Relaxed structures: P63cm GdInO3(10-10) on Fm-3m MgSe(100)

2 cells of GdInO3(10-10) on 10 of MgSe(100), with [1-210] along [01-2]; the film is strained by −0.9% and −3.6% in the plane and +2.6% along its normal. The learned potential PET-MAD placed the film on the substrate, for up to three pairs of terminations. DFT then relaxed up to 6 Å on each side of the interface, with the rest of the substrate held and the rest of the film rigid, and the same atoms of each slab alone.

The interface (48 Gd, 48 In, 70 Mg, 144 O and 70 Se atoms), relaxed in r2SCAN+rVV10:
380
Lattice="3.8544 11.5633 0 -11.5633 3.8544 0 0 0 53.76" pbc="T T F"
Se -1.921 1.92 7.011
Se -9.63 5.774 7.011
Se -5.775 5.774 7.011
Se -1.921 5.774 7.011
Se -9.63 9.629 7.011
Se -5.775 9.629 7.011
Se -1.921 9.629 7.011
Se 1.934 9.629 7.011
Se -5.775 13.483 7.011
Se -1.921 13.483 7.011
Mg -7.704 3.851 7.225
Mg -3.849 3.851 7.225
Mg 0.005 3.851 7.225
Mg -7.704 7.705 7.225
Mg -3.849 7.705 7.225
Mg 0.005 7.705 7.225
Mg -7.704 11.559 7.225
Mg -3.849 11.559 7.225
Mg 0.005 11.559 7.225
Mg -7.704 15.414 7.225
Mg -5.781 1.928 9.748
Mg -1.926 1.928 9.748
Mg -9.635 5.783 9.748
Mg -5.781 5.783 9.748
Mg -1.926 5.783 9.748
Mg 1.928 5.783 9.748
Mg -5.781 9.637 9.748
Mg -1.926 9.637 9.748
Mg 1.928 9.637 9.748
Mg -5.781 13.492 9.748
Se -7.71 3.852 9.855
Se -3.856 3.852 9.855
Se -0.002 3.852 9.855
Se -7.71 7.706 9.855
Se -3.856 7.706 9.855
Se -0.002 7.706 9.855
Se -7.71 11.561 9.855
Se -3.856 11.561 9.855
Se -0.002 11.561 9.855
Se 3.853 11.561 9.855
Mg 0 0 12.543
Se -5.782 1.927 12.543
Se -1.927 1.927 12.543
Mg -7.709 3.854 12.543
Mg -3.854 3.854 12.543
Mg 0 3.854 12.543
Se -9.636 5.782 12.543
Se -5.782 5.782 12.543
Se -1.927 5.782 12.543
Se 1.927 5.782 12.543
Mg -7.709 7.709 12.543
Mg -3.854 7.709 12.543
Mg 0 7.709 12.543
Se -5.782 9.636 12.543
Se -1.927 9.636 12.543
Se 1.927 9.636 12.543
Mg -7.709 11.563 12.543
Mg -3.854 11.563 12.543
Mg 0 11.563 12.543
Se -5.782 13.491 12.543
Se 0 0 15.268
Mg -5.782 1.927 15.268
Mg -1.927 1.927 15.268
Se -7.709 3.854 15.268
Se -3.854 3.854 15.268
Se 0 3.854 15.268
Mg -9.636 5.782 15.268
Mg -5.782 5.782 15.268
Mg -1.927 5.782 15.268
Mg 1.927 5.782 15.268
Se -7.709 7.709 15.268
Se -3.854 7.709 15.268
Se 0 7.709 15.268
Mg -5.782 9.636 15.268
Mg -1.927 9.636 15.268
Mg 1.927 9.636 15.268
Se -7.709 11.563 15.268
Se -3.854 11.563 15.268
Se 0 11.563 15.268
Mg -5.782 13.491 15.268
Mg 0 0 17.994
Se -5.782 1.927 17.994
Se -1.927 1.927 17.994
Mg -7.709 3.854 17.994
Mg -3.854 3.854 17.994
Mg 0 3.854 17.994
Se -9.636 5.782 17.994
Se -5.782 5.782 17.994
Se -1.927 5.782 17.994
Se 1.927 5.782 17.994
Mg -7.709 7.709 17.994
Mg -3.854 7.709 17.994
Mg 0 7.709 17.994
Se -5.782 9.636 17.994
Se -1.927 9.636 17.994
Se 1.927 9.636 17.994
Mg -7.709 11.563 17.994
Mg -3.854 11.563 17.994
Mg 0 11.563 17.994
Se -5.782 13.491 17.994
Se -3.79 3.867 20.647
Mg -1.953 5.867 20.612
Se -7.712 7.702 20.629
Mg -1.904 1.846 20.711
Se -7.753 3.859 20.707
Se -0.039 3.917 20.712
Mg -9.677 5.714 20.735
Mg -5.789 5.738 20.696
Se -3.858 7.658 20.674
Se 0 7.751 20.699
Se -0.015 11.54 20.661
Se 3.849 11.554 20.71
Mg -5.789 13.544 20.659
Mg -5.844 1.982 20.817
Mg -5.68 9.582 20.779
Mg -2.065 9.647 20.787
Mg 2.018 9.646 20.815
Mg -9.575 9.725 20.757
Se -7.606 11.565 20.928
Se -3.907 11.617 20.893
Mg -7.775 7.786 23.128
Mg -3.73 3.8 23.175
Mg -0.123 11.531 23.21
Mg 0.002 4.066 23.26
Mg -0.111 7.783 23.255
Se -5.919 5.453 23.395
Se -1.957 1.924 23.486
Se -5.626 2.034 23.549
Se -9.745 6.066 23.52
Se -9.579 9.741 23.47
Se -1.99 9.734 23.493
Se -5.603 9.186 23.674
Se 1.695 9.571 23.714
Se -5.842 13.684 23.676
Se -1.872 5.833 23.805
Mg -7.301 11.031 23.837
Mg -3.646 11.876 23.783
Mg -8.122 4.202 24.202
Mg -4.532 7.081 24.805
Mg 3.454 10.912 24.851
O -3.894 11.855 25.802
O -7.069 11.019 25.943
O -1.017 0.715 26.145
In -2.984 1.469 26.118
O -8.44 4.839 26.124
In -5.787 12.72 26.148
O -2.868 3.555 26.239
In -1.306 6.969 26.244
O -5.698 6.315 26.257
O 0.688 6.53 26.309
O -3.335 7.564 26.281
Gd -3.06 9.823 26.317
Gd -5.107 4.041 26.421
Gd -10.824 5.968 26.396
In -7.633 6.85 26.357
Gd 2.319 7.961 26.385
O -7.672 13.651 26.418
O -0.908 9.008 26.458
O -4.963 1.796 26.619
O -9.428 7.674 26.616
In -6.691 9.966 27.894
O -4.653 9.546 28.001
O -5.02 13.488 28.007
O -0.254 3.265 28.064
O -6.522 3.657 28.134
In -8.55 4.03 28.092
In -2.173 4.139 28.099
O -10.517 4.671 28.13
Gd 1.107 5.215 28.11
O -6.937 7.862 28.148
In -0.195 9.984 28.106
O -8.68 10.482 28.116
O -2.159 10.742 28.145
O 0.865 11.84 28.05
Gd -2.682 12.877 28.076
O -4.116 4.984 28.182
O -1.228 5.994 28.175
Gd -4.672 7.17 28.183
O 1.707 9.125 28.198
Gd 3.064 11.004 28.16
O -5.122 1.789 29.824
O -3.184 7.643 29.834
O -7.568 13.604 29.834
In -3.111 1.254 29.944
O -9.539 7.81 29.855
O -6.648 10.892 29.92
Gd 0.636 2.163 30.014
O -2.755 3.348 29.989
Gd -5.152 4.095 30.017
O -8.561 5.125 29.956
In -7.612 7.044 29.985
In -1.17 7.082 29.98
Gd 2.577 7.927 30.006
O -0.831 9.177 29.988
Gd -3.24 9.918 30.003
In -5.673 12.781 29.96
O 0.799 6.473 30.146
O -1.124 0.699 30.166
O -5.68 6.341 30.181
O -3.739 12.145 30.16
O -6.606 3.463 31.686
O -0.14 3.591 31.686
O -4.679 9.245 31.686
O 1.787 9.373 31.686
O -7.614 8.058 31.85
O -5.687 13.839 31.85
In -8.555 4.153 31.856
In -2.132 4.159 31.852
Gd 1.587 5.059 31.853
O -1.791 6.252 31.851
Gd -4.189 7.006 31.853
In -6.628 9.935 31.856
In -0.205 9.94 31.852
Gd 3.515 10.841 31.853
O 0.136 12.034 31.851
Gd -2.262 12.787 31.853
O -4.15 4.71 32.013
O -10.502 4.913 32.017
O -2.223 10.491 32.013
O -8.575 10.694 32.017
O -1.191 0.454 33.727
In -3.099 1.272 33.725
O -5.036 2.056 33.725
Gd 0.201 2.325 33.725
O -2.065 3.146 33.726
Gd -5.577 4.251 33.725
O -7.883 4.949 33.724
O 0.737 6.236 33.727
O -5.564 6.606 33.726
In -7.6 7.051 33.725
In -1.172 7.054 33.725
O -9.627 7.573 33.726
O -3.109 7.838 33.725
Gd 2.128 8.107 33.725
O -0.138 8.928 33.726
Gd -3.65 10.033 33.725
O -5.955 10.731 33.724
O -3.636 12.387 33.726
In -5.672 12.833 33.725
O -7.7 13.355 33.726
O -4.15 4.709 35.439
O -10.502 4.914 35.435
O -2.223 10.49 35.439
O -8.575 10.696 35.435
In -8.555 4.154 35.594
In -2.132 4.159 35.599
Gd 1.588 5.059 35.598
O -1.792 6.253 35.6
Gd -4.189 7.006 35.598
O -7.613 8.057 35.602
In -6.628 9.936 35.594
In -0.205 9.941 35.599
Gd 3.515 10.841 35.598
O 0.136 12.034 35.6
Gd -2.262 12.787 35.598
O -5.685 13.839 35.602
O -6.607 3.463 35.766
O -0.14 3.593 35.766
O -4.68 9.244 35.766
O 1.788 9.375 35.766
O -1.104 0.701 37.302
O -5.643 6.354 37.303
O 0.824 6.482 37.302
O -3.715 12.135 37.303
In -3.096 1.268 37.469
Gd 0.624 2.168 37.469
O -2.755 3.361 37.468
Gd -5.153 4.115 37.47
O -8.578 5.167 37.466
In -7.591 7.044 37.472
In -1.169 7.05 37.469
Gd 2.551 7.95 37.469
O -0.828 9.143 37.468
Gd -3.226 9.897 37.47
O -6.65 10.948 37.466
In -5.664 12.826 37.472
O -5.114 1.819 37.629
O -3.187 7.6 37.629
O -9.538 7.803 37.633
O -7.611 13.585 37.633
O -0.227 3.345 39.343
O -6.527 3.715 39.343
In -8.563 4.161 39.342
In -2.135 4.163 39.342
O -10.591 4.683 39.342
O -4.072 4.947 39.342
Gd 1.165 5.216 39.341
O -1.102 6.037 39.343
Gd -4.614 7.142 39.342
O -6.919 7.84 39.341
O 1.7 9.127 39.343
O -4.6 9.496 39.343
In -6.636 9.942 39.342
In -0.208 9.945 39.342
O -8.664 10.464 39.342
O -2.145 10.729 39.342
Gd 3.092 10.998 39.341
O 0.826 11.818 39.343
Gd -2.687 12.924 39.342
O -4.992 13.621 39.341
O -5.114 1.818 41.056
O -3.187 7.599 41.056
O -9.538 7.805 41.051
O -7.611 13.587 41.051
In -3.096 1.268 41.216
Gd 0.624 2.168 41.215
O -2.755 3.362 41.217
Gd -5.153 4.115 41.214
O -8.576 5.167 41.218
In -7.592 7.045 41.211
In -1.169 7.05 41.216
Gd 2.552 7.95 41.215
O -0.828 9.143 41.217
Gd -3.226 9.896 41.214
O -6.649 10.948 41.218
In -5.664 12.826 41.211
O -1.103 0.702 41.383
O -5.644 6.353 41.382
O 0.824 6.484 41.383
O -3.716 12.135 41.382
O -6.611 3.454 42.88
O -0.149 3.574 42.878
O -4.684 9.235 42.88
O 1.778 9.356 42.878
Gd 1.582 5.052 43.016
Gd -4.19 7.012 43.021
Gd 3.509 10.833 43.016
Gd -2.263 12.794 43.021
In -8.558 4.137 43.056
In -2.121 4.18 43.052
O -1.764 6.267 43.089
O -7.602 8.039 43.083
In -6.631 9.919 43.056
In -0.194 9.962 43.052
O 0.163 12.049 43.089
O -5.675 13.82 43.083
O -4.139 4.736 43.221
O -10.502 4.912 43.225
O -2.211 10.518 43.221
O -8.575 10.694 43.225
O -5.033 2.122 44.833
O -9.652 7.544 44.829
O -3.106 7.904 44.833
O -7.724 13.325 44.829
O -1.171 0.425 44.923
Gd 0.188 2.302 44.949
O -2.046 3.146 44.894
O -7.875 4.929 44.894
O 0.756 6.207 44.923
O -5.544 6.583 44.926
Gd 2.115 8.083 44.949
O -0.118 8.928 44.894
O -5.948 10.71 44.894
O -3.617 12.365 44.926
In -3.073 1.321 44.955
Gd -5.582 4.266 44.952
In -7.604 7.005 44.954
In -1.145 7.102 44.955
Gd -3.654 10.048 44.952
In -5.676 12.786 44.954
O -4.08 4.768 46.609
O -10.476 4.853 46.606
Gd 1.645 4.965 46.552
Gd -4.086 7.043 46.556
O -2.153 10.549 46.609
O -8.548 10.635 46.606
Gd 3.572 10.746 46.552
Gd -2.159 12.825 46.556
In -8.659 3.95 46.661
In -2.086 4.399 46.66
In -6.732 9.732 46.661
In -0.159 10.18 46.66
O -1.858 6.486 46.805
O -7.805 7.927 46.805
O 0.069 12.268 46.805
O -5.878 13.709 46.805
O -6.77 3.294 46.874
O -0.179 3.794 46.872
O -4.842 9.075 46.874
O 1.748 9.575 46.872

The strained slab of P63cm GdInO3(10-10) alone (48 Gd, 48 In and 144 O atoms), relaxed in r2SCAN+rVV10:
240
Lattice="3.8544 11.5633 0 -11.5633 3.8544 0 0 0 34.56" pbc="T T F"
O -1.17 0.9 6.875
O -5.809 6.259 6.873
O 0.757 6.682 6.875
O -3.882 12.04 6.873
O -2.815 3.593 6.967
O -8.742 5.091 6.969
O -0.888 9.374 6.967
O -6.815 10.873 6.969
In -3.071 1.512 7.092
O -5.061 1.888 7.128
In -7.697 6.909 7.091
In -1.144 7.294 7.092
O -3.134 7.669 7.128
O -9.514 7.804 7.13
In -5.77 12.69 7.091
O -7.586 13.586 7.13
Gd 0.673 2.109 7.159
Gd -5.057 4.186 7.155
Gd 2.6 7.89 7.159
Gd -3.13 9.968 7.155
O -0.22 3.33 8.836
O -6.507 3.745 8.831
In -8.565 4.159 8.82
In -2.115 4.232 8.818
Gd 1.136 5.234 8.806
Gd -4.637 7.19 8.804
O 1.707 9.112 8.836
O -4.58 9.527 8.831
In -6.638 9.94 8.82
In -0.188 10.013 8.818
Gd 3.063 11.016 8.807
Gd -2.71 12.972 8.804
O -10.604 4.697 8.919
O -4.068 5.028 8.914
O -1.111 6.076 8.88
O -6.94 7.862 8.879
O -8.677 10.479 8.919
O -2.14 10.81 8.914
O 0.816 11.858 8.88
O -5.013 13.644 8.879
O -5.104 1.859 10.558
O -3.176 7.641 10.558
O -9.528 7.851 10.557
O -7.601 13.633 10.557
In -3.094 1.32 10.736
O -2.728 3.419 10.707
O -8.57 5.172 10.712
In -7.6 7.068 10.733
In -1.166 7.101 10.736
O -0.8 9.2 10.707
O -6.643 10.953 10.712
In -5.673 12.849 10.733
Gd 0.62 2.193 10.76
Gd -5.152 4.151 10.754
Gd 2.547 7.975 10.76
Gd -3.225 9.933 10.754
O -1.13 0.717 10.902
O -5.663 6.385 10.899
O 0.797 6.499 10.901
O -3.736 12.166 10.899
O -6.609 3.496 12.43
O -0.143 3.624 12.43
O -4.681 9.277 12.43
O 1.785 9.406 12.43
In -8.557 4.186 12.6
In -2.135 4.192 12.596
Gd 1.585 5.092 12.597
O -1.794 6.285 12.595
Gd -4.192 7.039 12.597
O -7.617 8.091 12.594
In -6.63 9.968 12.6
In -0.208 9.973 12.596
Gd 3.512 10.873 12.597
O 0.133 12.067 12.595
Gd -2.265 12.82 12.597
O -5.689 13.872 12.594
O -4.153 4.742 12.757
O -10.504 4.946 12.761
O -2.226 10.524 12.757
O -8.577 10.727 12.761
O -1.193 0.487 14.471
In -3.102 1.305 14.47
O -5.038 2.089 14.47
Gd 0.199 2.358 14.469
O -2.068 3.179 14.47
Gd -5.58 4.284 14.469
O -7.885 4.982 14.469
O 0.734 6.269 14.471
O -5.566 6.638 14.47
In -7.602 7.084 14.47
In -1.174 7.087 14.47
O -9.63 7.606 14.47
O -3.111 7.871 14.47
Gd 2.126 8.14 14.469
O -0.141 8.961 14.47
Gd -3.653 10.066 14.469
O -5.958 10.764 14.469
O -3.639 12.42 14.47
In -5.675 12.866 14.47
O -7.703 13.388 14.47
O -4.153 4.742 16.183
O -10.504 4.947 16.179
O -2.226 10.523 16.183
O -8.577 10.729 16.179
In -8.558 4.187 16.338
In -2.135 4.192 16.343
Gd 1.585 5.092 16.343
O -1.794 6.286 16.344
Gd -4.192 7.039 16.342
O -7.615 8.091 16.346
In -6.631 9.969 16.338
In -0.208 9.973 16.343
Gd 3.513 10.874 16.343
O 0.133 12.067 16.344
Gd -2.265 12.82 16.342
O -5.688 13.872 16.346
O -6.61 3.496 16.51
O -0.142 3.626 16.511
O -4.683 9.277 16.51
O 1.785 9.408 16.511
O -1.106 0.734 18.046
O -5.645 6.387 18.047
O 0.821 6.515 18.046
O -3.718 12.168 18.047
In -3.099 1.301 18.213
Gd 0.621 2.201 18.213
O -2.757 3.394 18.212
Gd -5.155 4.148 18.214
O -8.58 5.2 18.211
In -7.594 7.077 18.216
In -1.171 7.083 18.213
Gd 2.549 7.983 18.213
O -0.83 9.176 18.212
Gd -3.228 9.93 18.214
O -6.653 10.981 18.211
In -5.667 12.859 18.216
O -5.117 1.852 18.373
O -3.189 7.633 18.373
O -9.541 7.837 18.378
O -7.614 13.618 18.378
O -0.229 3.378 20.087
O -6.53 3.748 20.087
In -8.566 4.194 20.086
In -2.138 4.196 20.086
O -10.594 4.715 20.086
O -4.075 4.98 20.086
Gd 1.162 5.249 20.085
O -1.104 6.07 20.087
Gd -4.616 7.175 20.086
O -6.922 7.873 20.085
O 1.698 9.16 20.087
O -4.603 9.529 20.087
In -6.639 9.975 20.086
In -0.211 9.978 20.086
O -8.666 10.497 20.086
O -2.148 10.762 20.086
Gd 3.089 11.031 20.085
O 0.823 11.851 20.087
Gd -2.689 12.957 20.086
O -4.994 13.654 20.085
O -5.117 1.851 21.8
O -3.189 7.632 21.8
O -9.541 7.838 21.796
O -7.614 13.62 21.796
In -3.098 1.301 21.96
Gd 0.622 2.201 21.959
O -2.758 3.395 21.961
Gd -5.155 4.148 21.958
O -8.579 5.2 21.962
In -7.594 7.078 21.955
In -1.171 7.083 21.96
Gd 2.549 7.983 21.959
O -0.831 9.176 21.961
Gd -3.228 9.93 21.958
O -6.652 10.981 21.962
In -5.667 12.86 21.955
O -1.106 0.735 22.127
O -5.646 6.386 22.127
O 0.821 6.517 22.127
O -3.719 12.168 22.127
O -6.614 3.487 23.624
O -0.152 3.607 23.622
O -4.687 9.268 23.624
O 1.776 9.389 23.622
In -8.561 4.17 23.8
In -2.124 4.213 23.796
Gd 1.579 5.085 23.76
O -1.767 6.3 23.833
Gd -4.192 7.045 23.765
O -7.604 8.072 23.827
In -6.633 9.952 23.8
In -0.197 9.995 23.796
Gd 3.506 10.866 23.76
O 0.16 12.082 23.833
Gd -2.265 12.827 23.765
O -5.677 13.853 23.827
O -4.141 4.769 23.965
O -10.504 4.945 23.969
O -2.214 10.551 23.965
O -8.577 10.727 23.969
O -5.035 2.155 25.577
O -2.048 3.179 25.639
O -7.878 4.962 25.638
O -9.654 7.577 25.573
O -3.108 7.937 25.577
O -0.121 8.961 25.639
O -5.95 10.743 25.638
O -7.727 13.358 25.573
O -1.173 0.458 25.667
In -3.075 1.353 25.699
Gd 0.186 2.335 25.694
Gd -5.584 4.299 25.696
O 0.754 6.24 25.667
O -5.547 6.616 25.671
In -7.606 7.038 25.698
In -1.148 7.135 25.699
Gd 2.113 8.116 25.694
Gd -3.657 10.081 25.696
O -3.62 12.398 25.671
In -5.679 12.819 25.698
Gd 1.643 4.998 27.296
Gd -4.089 7.076 27.3
Gd 3.57 10.779 27.296
Gd -2.161 12.858 27.3
In -8.662 3.983 27.405
In -2.089 4.432 27.404
O -4.082 4.801 27.353
O -10.478 4.886 27.35
In -6.735 9.765 27.405
In -0.162 10.213 27.404
O -2.155 10.582 27.353
O -8.551 10.668 27.35
O -1.861 6.519 27.549
O -7.808 7.96 27.549
O 0.066 12.301 27.549
O -5.88 13.742 27.549
O -6.772 3.327 27.619
O -0.181 3.827 27.616
O -4.845 9.108 27.619
O 1.746 9.608 27.616
